Relaxed structures from a DFT study of these cases:
- atomic C on the Nb(110) surface; 1.6 C atoms/nm²
- subsurface interstitial C under the Nb(110) surface; 1.6 C atoms/nm²
- inward diffusion of C at the Nb(110) surface; 1.6 C atoms/nm²
- outward diffusion of C at the Nb(110) surface; 1.6 C atoms/nm²
- the transition state for diffusion of C into the Nb(110) surface; 1.6 C atoms/nm²

They can include metastable forms, forms that only their symmetry keeps from distorting, and reference structures, such as a clean host or a free molecule. Many lattices were held, and may come from another functional. Learned potentials proposed many of the starting structures, and made any amorphous part.

A slab (1 C and 48 Nb atoms), relaxed in rev-vdW-DF2 with the first 16 atoms held:
49
Lattice="8.0564 0 0 -2.6855 7.5957 0 0 0 25.1" pbc="T T F"
Nb 4.028 0 5.5
Nb 6.714 0.949 5.5
Nb 1.343 1.899 5.5
Nb 4.028 2.848 5.5
Nb -1.343 3.798 5.5
Nb 1.343 4.747 5.5
Nb 4.028 5.697 5.5
Nb -1.343 6.646 5.5
Nb 0 0 7.826
Nb 2.686 0.949 7.826
Nb 5.371 1.899 7.826
Nb 0 2.848 7.826
Nb 2.686 3.798 7.826
Nb 5.371 4.747 7.826
Nb 0 5.697 7.826
Nb 2.686 6.646 7.826
Nb 4.03 0 10.149
Nb 1.342 1.898 10.149
Nb 4.03 2.847 10.148
Nb -1.342 3.796 10.149
Nb 1.343 4.747 10.14
Nb 4.028 5.697 10.149
Nb -1.344 6.647 10.147
Nb 6.714 0.949 10.153
Nb 8.042 0.009 12.495
Nb 2.686 0.947 12.471
Nb 5.387 1.885 12.495
Nb 0.018 2.871 12.493
Nb 2.687 3.795 12.454
Nb 5.372 4.745 12.471
Nb 0.001 5.694 12.454
Nb 2.669 6.618 12.493
Nb 4.106 2.79 14.749
Nb -1.417 6.696 14.749
Nb 1.36 1.916 14.807
Nb -1.326 3.815 14.807
Nb 4.015 5.671 14.807
Nb 1.33 7.569 14.807
Nb 6.716 0.945 14.863
Nb 1.345 4.743 14.867
Nb 7.986 0.046 17.125
Nb 2.688 0.944 17.069
Nb 5.446 1.842 17.125
Nb 0.077 2.949 17.055
Nb 3.009 3.565 17.115
Nb 5.373 4.742 17.069
Nb -0.319 5.918 17.115
Nb 2.613 6.535 17.055
C 1.345 4.742 17.299

A slab (1 C and 48 Nb atoms), relaxed in rev-vdW-DF2 with the first 16 atoms held:
49
Lattice="8.0564 0 0 -2.6855 7.5957 0 0 0 25.1" pbc="T T F"
Nb 4.028 0 5.5
Nb 6.714 0.949 5.5
Nb 1.343 1.899 5.5
Nb 4.028 2.848 5.5
Nb -1.343 3.798 5.5
Nb 1.343 4.747 5.5
Nb 4.028 5.697 5.5
Nb -1.343 6.646 5.5
Nb 0 0 7.826
Nb 2.686 0.949 7.826
Nb 5.371 1.899 7.826
Nb 0 2.848 7.826
Nb 2.686 3.798 7.826
Nb 5.371 4.747 7.826
Nb 0 5.697 7.826
Nb 2.686 6.646 7.826
Nb 6.723 0.943 10.134
Nb 1.343 1.899 10.145
Nb 4.02 2.854 10.135
Nb 4.029 5.697 10.145
Nb 4.048 0.028 10.167
Nb 6.694 3.769 10.166
Nb 1.323 4.761 10.161
Nb -1.323 6.632 10.161
Nb 2.632 3.835 12.426
Nb -2.631 7.557 12.426
Nb 2.69 0.96 12.48
Nb -0.003 2.836 12.48
Nb 5.362 4.739 12.48
Nb 0.001 5.696 12.52
Nb 2.696 6.652 12.479
Nb 5.372 1.898 12.592
Nb 4.089 0.084 14.846
Nb 7.045 0.715 14.848
C 5.372 1.898 14.819
Nb 3.699 3.081 14.848
Nb 6.655 3.712 14.845
Nb 1.286 4.787 14.843
Nb -1.284 6.604 14.842
Nb 1.344 1.898 14.856
Nb 4.029 5.696 14.856
Nb 5.372 1.898 17.013
Nb 2.695 0.956 17.128
Nb -0.009 2.838 17.128
Nb 5.367 4.734 17.128
Nb 0.001 5.696 17.083
Nb 2.691 6.657 17.128
Nb 2.619 3.846 17.222
Nb -2.616 7.548 17.223

A slab (1 C and 48 Nb atoms), relaxed in rev-vdW-DF2 with the first 16 atoms held:
49
Lattice="8.0564 0 0 -2.6855 7.5957 0 0 0 25.1" pbc="T T F"
Nb 4.028 0 5.5
Nb 6.714 0.949 5.5
Nb 1.343 1.899 5.5
Nb 4.028 2.848 5.5
Nb -1.343 3.798 5.5
Nb 1.343 4.747 5.5
Nb 4.028 5.697 5.5
Nb -1.343 6.646 5.5
Nb 0 0 7.826
Nb 2.686 0.949 7.826
Nb 5.371 1.899 7.826
Nb 0 2.848 7.826
Nb 2.686 3.798 7.826
Nb 5.371 4.747 7.826
Nb 0 5.697 7.826
Nb 2.686 6.646 7.826
Nb 6.685 3.756 10.125
Nb 1.38 4.731 10.102
Nb -1.37 6.676 10.102
Nb 4.034 0.007 10.163
Nb 6.705 0.943 10.193
Nb 1.35 1.909 10.159
Nb 4.025 2.838 10.193
Nb 4.035 5.707 10.159
Nb -0.135 5.506 12.251
Nb 0.032 0.037 12.518
Nb 0.049 2.796 12.512
Nb 2.71 3.84 12.518
Nb 5.306 4.776 12.512
Nb 2.753 0.915 12.581
Nb 5.405 1.947 12.573
Nb 2.631 6.698 12.581
C 0.712 6.704 13.701
Nb 1.37 4.904 14.849
Nb -1.204 6.724 14.848
Nb 6.849 1.052 14.921
Nb 1.413 1.975 14.905
Nb 4.08 3.01 14.921
Nb -1.28 3.886 14.871
Nb 4.076 5.789 14.906
Nb 4.229 0.284 15.181
Nb 0.101 2.995 17.147
Nb 5.475 4.892 17.147
Nb 0.08 0.113 17.177
Nb 2.672 1.07 17.241
Nb 5.51 2.096 17.195
Nb 2.765 3.912 17.177
Nb 0.086 5.818 17.17
Nb 2.803 6.674 17.242

A slab (1 C and 48 Nb atoms), relaxed in rev-vdW-DF2 with the first 16 atoms held:
49
Lattice="8.0564 0 0 -2.6855 7.5957 0 0 0 25.1" pbc="T T F"
Nb 4.028 0 5.5
Nb 6.714 0.949 5.5
Nb 1.343 1.899 5.5
Nb 4.028 2.848 5.5
Nb -1.343 3.798 5.5
Nb 1.343 4.747 5.5
Nb 4.028 5.697 5.5
Nb -1.343 6.646 5.5
Nb 0 0 7.826
Nb 2.686 0.949 7.826
Nb 5.371 1.899 7.826
Nb 0 2.848 7.826
Nb 2.686 3.798 7.826
Nb 5.371 4.747 7.826
Nb 0 5.697 7.826
Nb 2.686 6.646 7.826
Nb 6.712 3.789 10.14
Nb 4.021 5.692 10.14
Nb -1.341 6.649 10.134
Nb 4.033 0.014 10.16
Nb 6.721 0.947 10.158
Nb 1.355 1.908 10.16
Nb 4.028 2.848 10.179
Nb 1.339 4.753 10.158
Nb 8.04 0.032 12.422
Nb 5.359 4.73 12.442
Nb 0.036 5.691 12.421
Nb 2.69 0.955 12.507
Nb 5.363 1.891 12.523
Nb 0.007 2.861 12.475
Nb 2.681 3.787 12.523
Nb 2.696 6.657 12.475
Nb -1.433 6.518 14.596
Nb 6.759 0.978 14.818
Nb -1.296 3.771 14.819
Nb 1.356 4.799 14.818
Nb 3.988 5.731 14.819
Nb 3.996 0.075 14.923
Nb 1.425 1.892 14.922
Nb 4.065 2.9 14.873
C 2.098 0.117 16.107
Nb 0.106 0.03 17.038
Nb -0.006 5.806 17.038
Nb 5.504 1.976 17.106
Nb 0.078 2.889 17.109
Nb 2.715 3.948 17.107
Nb 5.408 4.797 17.095
Nb 2.699 6.732 17.109
Nb 2.914 1.272 17.564
